Relaxed structures from a DFT study of MeCHO adsorbed on Co(0001), with a full layer of H in fcc hollows

They can include metastable forms and reference structures, such as a clean host or a free molecule. Learned potentials proposed many of the starting structures, and made any amorphous part.

A slab (C2Co64H20O, net moment 115.7 μB), relaxed in r2SCAN+rVV10 with the first 32 atoms held:
87
Lattice="9.8533 0 0 -4.9267 8.5332 0 0 0 28" pbc="T T F"
Co 0 1.422 5
Co 2.463 1.422 5
Co 4.927 1.422 5
Co 7.39 1.422 5
Co -1.232 3.555 5
Co 1.232 3.555 5
Co 3.695 3.555 5
Co 6.158 3.555 5
Co -2.463 5.689 5
Co 0 5.689 5
Co 2.463 5.689 5
Co 4.927 5.689 5
Co -3.695 7.822 5
Co -1.232 7.822 5
Co 1.232 7.822 5
Co 3.695 7.822 5
Co 1.232 0.711 7.001
Co 3.695 0.711 7.001
Co 6.158 0.711 7.001
Co 8.622 0.711 7.001
Co 0 2.844 7.001
Co 2.463 2.844 7.001
Co 4.927 2.844 7.001
Co 7.39 2.844 7.001
Co -1.232 4.978 7.001
Co 1.232 4.978 7.001
Co 3.695 4.978 7.001
Co 6.158 4.978 7.001
Co -2.463 7.111 7.001
Co 0 7.111 7.001
Co 2.463 7.111 7.001
Co 4.927 7.111 7.001
Co -0.025 1.437 9.053
Co 2.44 1.436 9.052
Co 4.904 1.437 9.054
Co 7.365 1.437 9.054
Co -1.256 3.569 9.055
Co 1.207 3.569 9.054
Co 3.671 3.569 9.054
Co 6.134 3.569 9.054
Co -2.488 5.702 9.054
Co -0.024 5.702 9.055
Co 2.439 5.702 9.055
Co 4.902 5.701 9.053
Co -3.719 7.835 9.051
Co -1.256 7.836 9.052
Co 1.207 7.836 9.055
Co 3.67 7.836 9.052
Co 1.207 0.727 11.022
Co 3.677 0.728 11.032
Co 6.136 0.723 11.036
Co 8.594 0.727 11.037
Co -0.025 2.857 11.038
Co 2.441 2.858 11.036
Co 4.9 2.858 11.038
Co 7.37 2.856 11.037
Co -1.255 4.992 11.036
Co 1.209 4.991 11.037
Co 3.671 4.989 11.036
Co 6.134 4.992 11.037
Co -2.484 7.12 11.033
Co -0.025 7.125 11.038
Co 2.439 7.126 11.036
Co 4.903 7.122 11.028
H 2.455 0.008 11.935
H 9.822 0.005 11.942
H 4.906 0.012 11.963
H 7.371 0.012 11.966
H 3.671 2.141 11.966
H 6.137 2.144 11.958
H 8.605 2.142 11.969
H 1.211 2.153 11.953
H -0.02 4.277 11.962
H 2.444 4.278 11.964
H 4.906 4.28 11.967
H 7.368 4.278 11.961
H -1.253 6.413 11.967
H 1.211 6.413 11.962
H 3.674 6.41 11.956
H 6.14 6.418 11.959
H 4.946 6.383 14.255
O 1.282 0.7 14.448
H -2.667 7.474 14.466
C -3.619 8.037 14.602
C 5.054 7.201 14.974
H 4.145 7.798 15.011
H 5.24 6.732 15.945

A slab (C2Co64H20O, net moment 115.7 μB), relaxed in r2SCAN+rVV10 with the first 32 atoms held:
87
Lattice="9.8533 0 0 -4.9267 8.5332 0 0 0 28" pbc="T T F"
Co 0 1.422 5
Co 2.463 1.422 5
Co 4.927 1.422 5
Co 7.39 1.422 5
Co -1.232 3.555 5
Co 1.232 3.555 5
Co 3.695 3.555 5
Co 6.158 3.555 5
Co -2.463 5.689 5
Co 0 5.689 5
Co 2.463 5.689 5
Co 4.927 5.689 5
Co -3.695 7.822 5
Co -1.232 7.822 5
Co 1.232 7.822 5
Co 3.695 7.822 5
Co 1.232 0.711 7.001
Co 3.695 0.711 7.001
Co 6.158 0.711 7.001
Co 8.622 0.711 7.001
Co 0 2.844 7.001
Co 2.463 2.844 7.001
Co 4.927 2.844 7.001
Co 7.39 2.844 7.001
Co -1.232 4.978 7.001
Co 1.232 4.978 7.001
Co 3.695 4.978 7.001
Co 6.158 4.978 7.001
Co -2.463 7.111 7.001
Co 0 7.111 7.001
Co 2.463 7.111 7.001
Co 4.927 7.111 7.001
Co -0.025 1.437 9.055
Co 2.438 1.437 9.053
Co 4.903 1.437 9.051
Co 7.366 1.437 9.054
Co -1.256 3.57 9.055
Co 1.206 3.571 9.054
Co 3.67 3.57 9.052
Co 6.135 3.571 9.053
Co -2.488 5.703 9.054
Co -0.025 5.703 9.054
Co 2.439 5.703 9.054
Co 4.903 5.704 9.055
Co -3.72 7.837 9.053
Co -1.256 7.835 9.052
Co 1.208 7.837 9.054
Co 3.671 7.837 9.055
Co 1.205 0.729 11.038
Co 3.672 0.722 11.021
Co 6.136 0.726 11.036
Co 8.597 0.724 11.036
Co -0.021 2.857 11.039
Co 2.432 2.861 11.032
Co 4.908 2.861 11.032
Co 7.364 2.859 11.037
Co -1.256 4.995 11.038
Co 1.208 4.993 11.035
Co 3.672 4.992 11.036
Co 6.134 4.992 11.037
Co -2.487 7.122 11.034
Co -0.024 7.123 11.035
Co 2.439 7.126 11.038
Co 4.904 7.126 11.037
H 2.435 0.009 11.945
H 4.914 0.009 11.95
H 3.674 2.156 11.933
H 7.367 0.013 11.965
H 9.833 0.012 11.963
H 1.216 2.145 11.974
H 6.132 2.143 11.966
H 8.601 2.147 11.961
H -0.022 4.28 11.961
H 2.443 4.28 11.96
H 4.905 4.277 11.965
H 7.37 4.281 11.963
H -1.251 6.417 11.966
H 1.211 6.412 11.962
H 3.674 6.411 11.963
H 6.138 6.412 11.962
H 3.708 3.539 14.263
H 5.21 1.538 14.42
O 3.527 0.435 14.457
C 4.111 1.481 14.597
C 3.47 2.767 15.002
H 2.392 2.656 15.103
H 3.907 3.104 15.948

A slab (C2Co64H20O, net moment 115.7 μB), relaxed in r2SCAN+rVV10 with the first 32 atoms held:
87
Lattice="9.8533 0 0 -4.9267 8.5332 0 0 0 28" pbc="T T F"
Co 0 1.422 5
Co 2.463 1.422 5
Co 4.927 1.422 5
Co 7.39 1.422 5
Co -1.232 3.555 5
Co 1.232 3.555 5
Co 3.695 3.555 5
Co 6.158 3.555 5
Co -2.463 5.689 5
Co 0 5.689 5
Co 2.463 5.689 5
Co 4.927 5.689 5
Co -3.695 7.822 5
Co -1.232 7.822 5
Co 1.232 7.822 5
Co 3.695 7.822 5
Co 1.232 0.711 7.001
Co 3.695 0.711 7.001
Co 6.158 0.711 7.001
Co 8.622 0.711 7.001
Co 0 2.844 7.001
Co 2.463 2.844 7.001
Co 4.927 2.844 7.001
Co 7.39 2.844 7.001
Co -1.232 4.978 7.001
Co 1.232 4.978 7.001
Co 3.695 4.978 7.001
Co 6.158 4.978 7.001
Co -2.463 7.111 7.001
Co 0 7.111 7.001
Co 2.463 7.111 7.001
Co 4.927 7.111 7.001
Co -0.027 1.438 9.052
Co 2.438 1.438 9.052
Co 4.902 1.438 9.053
Co 7.363 1.438 9.055
Co -1.259 3.57 9.054
Co 1.206 3.571 9.053
Co 3.669 3.571 9.055
Co 6.132 3.57 9.055
Co -2.49 5.702 9.054
Co -0.026 5.703 9.055
Co 2.438 5.704 9.055
Co 4.9 5.702 9.055
Co -3.721 7.836 9.051
Co -1.258 7.836 9.051
Co 1.206 7.837 9.055
Co 3.669 7.837 9.053
Co 1.205 0.728 11.02
Co 3.675 0.729 11.03
Co 6.133 0.724 11.036
Co 8.592 0.729 11.034
Co -0.028 2.858 11.037
Co 2.438 2.858 11.038
Co 4.899 2.858 11.038
Co 7.367 2.856 11.038
Co -1.256 4.991 11.034
Co 1.207 4.992 11.037
Co 3.668 4.992 11.037
Co 6.133 4.996 11.039
Co -2.491 7.119 11.033
Co -0.025 7.125 11.036
Co 2.439 7.126 11.039
Co 4.903 7.12 11.035
H 2.452 0.007 11.931
H 9.822 0.007 11.939
H 4.903 0.012 11.962
H 7.367 0.013 11.963
H 3.668 2.142 11.968
H 6.136 2.146 11.961
H 8.604 2.145 11.968
H 1.207 2.153 11.953
H -0.022 4.278 11.962
H 2.44 4.277 11.964
H 4.905 4.279 11.962
H 7.367 4.277 11.96
H -1.256 6.414 11.96
H 1.208 6.413 11.963
H 3.674 6.414 11.966
H 6.139 6.421 11.975
H -1.406 7.627 14.257
O 0.945 0.845 14.437
H -3.855 7.394 14.74
C -3.346 8.383 14.683
H 3.496 0.804 14.794
C -1.874 8.352 14.931
H -1.689 7.992 15.948

A slab (C2Co64H20O, net moment 115.7 μB), relaxed in r2SCAN+rVV10 with the first 32 atoms held:
87
Lattice="9.8533 0 0 -4.9267 8.5332 0 0 0 28" pbc="T T F"
Co 0 1.422 5
Co 2.463 1.422 5
Co 4.927 1.422 5
Co 7.39 1.422 5
Co -1.232 3.555 5
Co 1.232 3.555 5
Co 3.695 3.555 5
Co 6.158 3.555 5
Co -2.463 5.689 5
Co 0 5.689 5
Co 2.463 5.689 5
Co 4.927 5.689 5
Co -3.695 7.822 5
Co -1.232 7.822 5
Co 1.232 7.822 5
Co 3.695 7.822 5
Co 1.232 0.711 7.001
Co 3.695 0.711 7.001
Co 6.158 0.711 7.001
Co 8.622 0.711 7.001
Co 0 2.844 7.001
Co 2.463 2.844 7.001
Co 4.927 2.844 7.001
Co 7.39 2.844 7.001
Co -1.232 4.978 7.001
Co 1.232 4.978 7.001
Co 3.695 4.978 7.001
Co 6.158 4.978 7.001
Co -2.463 7.111 7.001
Co 0 7.111 7.001
Co 2.463 7.111 7.001
Co 4.927 7.111 7.001
Co -0.025 1.436 9.055
Co 2.438 1.436 9.054
Co 4.902 1.436 9.055
Co 7.365 1.436 9.055
Co -1.256 3.57 9.052
Co 1.207 3.569 9.052
Co 3.67 3.569 9.053
Co 6.134 3.57 9.054
Co -2.489 5.704 9.053
Co -0.025 5.704 9.051
Co 2.44 5.704 9.052
Co 4.902 5.704 9.054
Co -3.72 7.837 9.055
Co -1.257 7.837 9.054
Co 1.206 7.837 9.053
Co 3.671 7.837 9.054
Co 1.207 0.727 11.037
Co 3.672 0.725 11.037
Co 6.134 0.724 11.037
Co 8.597 0.726 11.037
Co -0.023 2.853 11.037
Co 2.439 2.855 11.035
Co 4.902 2.859 11.037
Co 7.368 2.857 11.036
Co -1.259 4.995 11.03
Co 1.209 4.993 11.02
Co 3.674 4.993 11.034
Co 6.132 4.992 11.035
Co -2.487 7.124 11.037
Co -0.027 7.126 11.037
Co 2.442 7.126 11.034
Co 4.9 7.123 11.039
H -0.028 4.276 11.938
H 2.449 4.273 11.944
H 1.209 6.421 11.946
H 2.442 0.011 11.96
H 4.907 0.01 11.965
H 7.369 0.012 11.961
H 9.832 0.011 11.962
H 3.673 2.148 11.964
H 6.138 2.146 11.961
H 8.602 2.147 11.969
H 1.211 2.151 11.97
H 4.907 4.278 11.963
H 7.368 4.279 11.957
H -1.249 6.41 11.966
H 3.67 6.41 11.965
H 6.137 6.412 11.963
H -1.401 4.721 14.254
O 1.677 5.215 14.434
H 0.734 3.439 14.512
C 0.687 4.548 14.61
C -0.656 5.095 14.964
H -0.649 6.184 14.969
H -0.951 4.713 15.947

A slab (C2Co64H20O, net moment 115.9 μB), relaxed in r2SCAN+rVV10 with the first 32 atoms held:
87
Lattice="9.8533 0 0 -4.9267 8.5332 0 0 0 28" pbc="T T F"
Co 0 1.422 5
Co 2.463 1.422 5
Co 4.927 1.422 5
Co 7.39 1.422 5
Co -1.232 3.555 5
Co 1.232 3.555 5
Co 3.695 3.555 5
Co 6.158 3.555 5
Co -2.463 5.689 5
Co 0 5.689 5
Co 2.463 5.689 5
Co 4.927 5.689 5
Co -3.695 7.822 5
Co -1.232 7.822 5
Co 1.232 7.822 5
Co 3.695 7.822 5
Co 1.232 0.711 7.001
Co 3.695 0.711 7.001
Co 6.158 0.711 7.001
Co 8.622 0.711 7.001
Co 0 2.844 7.001
Co 2.463 2.844 7.001
Co 4.927 2.844 7.001
Co 7.39 2.844 7.001
Co -1.232 4.978 7.001
Co 1.232 4.978 7.001
Co 3.695 4.978 7.001
Co 6.158 4.978 7.001
Co -2.463 7.111 7.001
Co 0 7.111 7.001
Co 2.463 7.111 7.001
Co 4.927 7.111 7.001
Co 4.904 1.443 9.045
Co 7.366 1.444 9.043
Co -1.25 3.567 9.035
Co 3.668 3.567 9.032
Co -0.03 5.699 9.046
Co 2.445 5.7 9.044
Co -3.718 7.842 9.035
Co -1.26 7.832 9.045
Co 3.677 7.832 9.042
Co -0.019 1.438 9.073
Co 2.437 1.436 9.074
Co 1.207 3.567 9.072
Co 6.135 3.574 9.053
Co -2.489 5.701 9.054
Co 4.905 5.703 9.051
Co 1.208 7.837 9.056
Co 3.716 0.701 11.002
Co 6.139 0.722 11.046
Co 8.562 0.699 10.993
Co 4.91 2.864 11.026
Co 7.361 2.865 11.022
Co -1.26 4.993 11.027
Co 1.213 5.038 11.002
Co 3.682 4.987 11.023
Co 6.136 4.993 11.035
Co -2.488 7.119 11.028
Co -0.018 7.127 11.043
Co 2.439 7.128 11.036
Co 4.914 7.118 11.021
Co 1.212 0.73 11.103
Co -0.013 2.86 11.094
Co 2.435 2.856 11.086
H 3.723 2.111 11.936
H 8.552 2.111 11.921
H -0.011 4.345 11.945
H 2.441 4.344 11.942
H 3.678 6.413 11.934
H -2.423 8.523 11.948
H 4.849 8.514 11.934
H 4.925 0.004 11.982
H 7.362 0.003 11.974
H 6.141 2.15 11.957
H 4.907 4.282 11.963
H 7.37 4.279 11.963
H -1.254 6.411 11.955
H 1.218 6.427 11.973
H 6.136 6.411 11.965
O 1.226 2.154 12.487
C 1.369 2.227 13.899
H 2.296 1.704 14.165
H 1.486 3.284 14.167
H 0.062 0.567 14.33
H -0.74 2.146 14.333
C 0.177 1.618 14.6
H 0.311 1.684 15.682

A slab (C2Co64H20O, net moment 98.7 μB), relaxed in rev-vdW-DF2 with the first 32 atoms held:
87
Lattice="9.8918 0 0 -4.9459 8.5665 0 0 0 28.1092" pbc="T T F"
Co 0 1.428 5.019
Co 2.473 1.428 5.019
Co 4.946 1.428 5.019
Co 7.419 1.428 5.019
Co -1.237 3.569 5.019
Co 1.237 3.569 5.019
Co 3.709 3.569 5.019
Co 6.182 3.569 5.019
Co -2.473 5.711 5.019
Co 0 5.711 5.019
Co 2.473 5.711 5.019
Co 4.946 5.711 5.019
Co -3.709 7.853 5.019
Co -1.237 7.853 5.019
Co 1.237 7.853 5.019
Co 3.709 7.853 5.019
Co 1.237 0.714 7.028
Co 3.709 0.714 7.028
Co 6.182 0.714 7.028
Co 8.656 0.714 7.028
Co 0 2.855 7.028
Co 2.473 2.855 7.028
Co 4.946 2.855 7.028
Co 7.419 2.855 7.028
Co -1.237 4.997 7.028
Co 1.237 4.997 7.028
Co 3.709 4.997 7.028
Co 6.182 4.997 7.028
Co -2.473 7.139 7.028
Co 0 7.139 7.028
Co 2.473 7.139 7.028
Co 4.946 7.139 7.028
Co -0.001 1.428 9.048
Co 2.471 1.428 9.048
Co 4.944 1.428 9.049
Co 7.418 1.428 9.048
Co -1.238 3.57 9.046
Co 1.235 3.569 9.046
Co 3.708 3.57 9.048
Co 6.181 3.57 9.048
Co -2.475 5.712 9.047
Co -0.002 5.713 9.046
Co 2.473 5.712 9.047
Co 4.945 5.712 9.048
Co -3.711 7.854 9.049
Co -1.238 7.854 9.048
Co 1.235 7.854 9.048
Co 3.709 7.854 9.048
Co 1.234 0.716 11.031
Co 3.707 0.715 11.031
Co 6.18 0.714 11.03
Co 8.653 0.714 11.03
Co -0.002 2.855 11.028
Co 2.471 2.857 11.029
Co 4.944 2.857 11.03
Co 7.417 2.856 11.029
Co -1.24 4.999 11.024
Co 1.237 4.999 11.021
Co 3.708 4.998 11.028
Co 6.179 4.999 11.03
Co -2.475 7.14 11.03
Co -0.001 7.14 11.029
Co 2.471 7.14 11.029
Co 4.942 7.139 11.031
H -0.009 4.284 11.936
H 2.471 4.285 11.948
H 7.414 4.287 11.949
H -1.239 6.426 11.949
H 1.231 6.431 11.948
H 2.467 0.002 11.953
H 4.941 0.001 11.953
H 7.414 0.003 11.953
H 9.886 0.002 11.953
H 1.231 2.149 11.954
H 3.703 2.146 11.953
H 6.178 2.145 11.952
H 8.651 2.146 11.953
H 4.941 4.287 11.953
H 3.701 6.426 11.954
H 6.177 6.427 11.954
H -1.429 4.885 14.288
O 1.683 5.169 14.533
H 0.618 3.448 14.607
C 0.642 4.567 14.698
C -0.673 5.206 15.024
H -0.592 6.299 15.037
H -1.021 4.838 16.004

A slab (C2Co64H20O, net moment 100.6 μB), relaxed in vdW-DF2 with the first 32 atoms held:
87
Lattice="10.2031 0 0 -5.1016 8.8362 0 0 0 28.994" pbc="T T F"
Co 0 1.472 5.178
Co 2.55 1.472 5.178
Co 5.102 1.472 5.178
Co 7.652 1.472 5.178
Co -1.276 3.681 5.178
Co 1.276 3.681 5.178
Co 3.826 3.681 5.178
Co 6.377 3.681 5.178
Co -2.55 5.891 5.178
Co 0 5.891 5.178
Co 2.55 5.891 5.178
Co 5.102 5.891 5.178
Co -3.826 8.1 5.178
Co -1.276 8.1 5.178
Co 1.276 8.1 5.178
Co 3.826 8.1 5.178
Co 1.276 0.736 7.25
Co 3.826 0.736 7.25
Co 6.377 0.736 7.25
Co 8.928 0.736 7.25
Co 0 2.945 7.25
Co 2.55 2.945 7.25
Co 5.102 2.945 7.25
Co 7.652 2.945 7.25
Co -1.276 5.155 7.25
Co 1.276 5.155 7.25
Co 3.826 5.155 7.25
Co 6.377 5.155 7.25
Co -2.55 7.363 7.25
Co 0 7.363 7.25
Co 2.55 7.363 7.25
Co 5.102 7.363 7.25
Co -0.003 1.473 9.332
Co 2.548 1.474 9.333
Co 5.098 1.474 9.334
Co 7.649 1.474 9.333
Co -1.278 3.682 9.331
Co 1.273 3.682 9.331
Co 3.823 3.683 9.333
Co 6.374 3.683 9.333
Co -2.555 5.893 9.331
Co -0.003 5.893 9.33
Co 2.549 5.893 9.332
Co 5.099 5.893 9.333
Co -3.829 8.102 9.334
Co -1.279 8.102 9.333
Co 1.273 8.102 9.333
Co 3.824 8.102 9.333
Co 1.271 0.74 11.381
Co 3.822 0.739 11.381
Co 6.372 0.738 11.38
Co 8.923 0.739 11.38
Co -0.005 2.945 11.377
Co 2.546 2.948 11.379
Co 5.097 2.948 11.38
Co 7.648 2.947 11.379
Co -1.282 5.158 11.37
Co 1.273 5.158 11.368
Co 3.822 5.157 11.379
Co 6.371 5.157 11.379
Co -2.555 7.366 11.38
Co -0.004 7.367 11.378
Co 2.547 7.366 11.379
Co 5.096 7.365 11.381
H 2.542 0.004 12.273
H 5.093 0.003 12.273
H 7.644 0.005 12.272
H 10.194 0.004 12.272
H 1.265 2.219 12.275
H 3.817 2.215 12.272
H 6.37 2.214 12.272
H 8.921 2.216 12.273
H -0.014 4.42 12.252
H 2.545 4.421 12.264
H 5.094 4.423 12.272
H 7.645 4.423 12.269
H -1.281 6.629 12.27
H 1.265 6.636 12.263
H 3.816 6.631 12.272
H 6.369 6.631 12.273
H -1.607 4.865 14.724
O 1.493 5.362 14.935
H 0.534 3.595 15.132
C 0.488 4.706 15.142
H -0.867 6.373 15.345
C -0.878 5.287 15.423
H -1.197 4.986 16.427

A slab (C2Co64H20O, net moment 98.9 μB), relaxed in rev-vdW-DF2 with the first 32 atoms held:
87
Lattice="9.8918 0 0 -4.9459 8.5665 0 0 0 28.1092" pbc="T T F"
Co 0 1.428 5.019
Co 2.473 1.428 5.019
Co 4.946 1.428 5.019
Co 7.419 1.428 5.019
Co -1.237 3.569 5.019
Co 1.237 3.569 5.019
Co 3.709 3.569 5.019
Co 6.182 3.569 5.019
Co -2.473 5.711 5.019
Co 0 5.711 5.019
Co 2.473 5.711 5.019
Co 4.946 5.711 5.019
Co -3.709 7.853 5.019
Co -1.237 7.853 5.019
Co 1.237 7.853 5.019
Co 3.709 7.853 5.019
Co 1.237 0.714 7.028
Co 3.709 0.714 7.028
Co 6.182 0.714 7.028
Co 8.656 0.714 7.028
Co 0 2.855 7.028
Co 2.473 2.855 7.028
Co 4.946 2.855 7.028
Co 7.419 2.855 7.028
Co -1.237 4.997 7.028
Co 1.237 4.997 7.028
Co 3.709 4.997 7.028
Co 6.182 4.997 7.028
Co -2.473 7.139 7.028
Co 0 7.139 7.028
Co 2.473 7.139 7.028
Co 4.946 7.139 7.028
Co 4.944 1.432 9.043
Co 7.416 1.431 9.041
Co -1.23 3.566 9.049
Co 3.704 3.567 9.046
Co 6.181 3.572 9.04
Co -2.476 5.711 9.042
Co -0.004 5.712 9.043
Co 2.476 5.71 9.043
Co 4.948 5.71 9.04
Co 3.711 7.85 9.042
Co -3.71 7.86 9.049
Co -1.241 7.851 9.044
Co 1.235 7.853 9.046
Co 0.003 1.43 9.06
Co 2.469 1.429 9.06
Co 1.235 3.568 9.059
Co 3.736 0.698 11.007
Co 6.181 0.715 11.031
Co 8.625 0.698 11
Co 4.952 2.858 11.018
Co 7.408 2.859 11.015
Co -1.244 5.005 11.019
Co 1.235 5.031 11.007
Co 3.713 5.004 11.02
Co 6.18 4.998 11.023
Co -2.472 7.132 11.021
Co -0.001 7.14 11.031
Co 2.469 7.142 11.03
Co 4.941 7.131 11.018
Co 1.234 0.716 11.085
Co 0.003 2.856 11.085
Co 2.466 2.857 11.072
H 3.753 2.123 11.933
H 8.599 2.125 11.925
H 6.179 2.151 11.948
H -0.009 4.342 11.939
H 2.475 4.341 11.936
H 4.937 4.284 11.946
H 7.418 4.282 11.943
H -1.246 6.425 11.95
H 3.712 6.424 11.949
H 6.176 6.431 11.947
H -2.43 8.536 11.942
H 4.896 8.531 11.929
H 4.946 0.002 11.959
H 7.41 0.001 11.96
H 1.232 6.432 11.961
O 1.245 2.152 12.456
C 1.368 2.231 13.882
H 1.426 3.303 14.145
H 2.328 1.757 14.152
H 0.153 0.488 14.314
H -0.748 2.03 14.309
C 0.206 1.554 14.579
H 0.337 1.634 15.669

A slab (C2Co64H20O, net moment 101 μB), relaxed in vdW-DF2 with the first 32 atoms held:
87
Lattice="10.2031 0 0 -5.1016 8.8362 0 0 0 28.994" pbc="T T F"
Co 0 1.472 5.178
Co 2.55 1.472 5.178
Co 5.102 1.472 5.178
Co 7.652 1.472 5.178
Co -1.276 3.681 5.178
Co 1.276 3.681 5.178
Co 3.826 3.681 5.178
Co 6.377 3.681 5.178
Co -2.55 5.891 5.178
Co 0 5.891 5.178
Co 2.55 5.891 5.178
Co 5.102 5.891 5.178
Co -3.826 8.1 5.178
Co -1.276 8.1 5.178
Co 1.276 8.1 5.178
Co 3.826 8.1 5.178
Co 1.276 0.736 7.25
Co 3.826 0.736 7.25
Co 6.377 0.736 7.25
Co 8.928 0.736 7.25
Co 0 2.945 7.25
Co 2.55 2.945 7.25
Co 5.102 2.945 7.25
Co 7.652 2.945 7.25
Co -1.276 5.155 7.25
Co 1.276 5.155 7.25
Co 3.826 5.155 7.25
Co 6.377 5.155 7.25
Co -2.55 7.363 7.25
Co 0 7.363 7.25
Co 2.55 7.363 7.25
Co 5.102 7.363 7.25
Co 5.099 1.478 9.329
Co 7.648 1.478 9.327
Co -1.27 3.679 9.327
Co 3.817 3.68 9.326
Co 6.373 3.686 9.324
Co -2.556 5.892 9.326
Co -0.006 5.892 9.329
Co 2.552 5.891 9.329
Co 5.103 5.89 9.323
Co -3.829 8.109 9.329
Co -1.281 8.099 9.329
Co 1.272 8.102 9.331
Co 3.827 8.097 9.328
Co 0.004 1.477 9.353
Co 2.542 1.476 9.352
Co 1.272 3.679 9.351
Co 8.893 0.72 11.347
Co 1.271 0.733 11.447
Co 3.854 0.721 11.355
Co 6.375 0.738 11.384
Co 5.106 2.95 11.368
Co -0.004 2.952 11.443
Co 2.546 2.951 11.433
Co 7.638 2.951 11.364
Co -1.286 5.164 11.368
Co 1.272 5.193 11.355
Co 3.827 5.164 11.369
Co 6.372 5.157 11.372
Co -2.552 7.358 11.37
Co -0.002 7.366 11.383
Co 2.545 7.368 11.383
Co 5.095 7.356 11.367
H 8.867 2.194 12.244
H 5.104 0.001 12.281
H 7.638 0 12.284
H 3.869 2.193 12.255
H 6.369 2.218 12.268
H 5.091 4.422 12.265
H 7.644 4.422 12.261
H -0.014 4.481 12.261
H 2.552 4.479 12.259
H -1.286 6.631 12.269
H 1.27 6.641 12.285
H 3.825 6.629 12.27
H 6.368 6.633 12.265
H -2.511 8.806 12.265
H 5.048 8.802 12.253
O 1.281 2.221 12.851
C 1.409 2.301 14.298
H 2.349 1.807 14.568
H 1.488 3.363 14.557
H 0.143 0.592 14.743
H -0.713 2.146 14.737
C 0.222 1.65 15.005
H 0.357 1.729 16.087
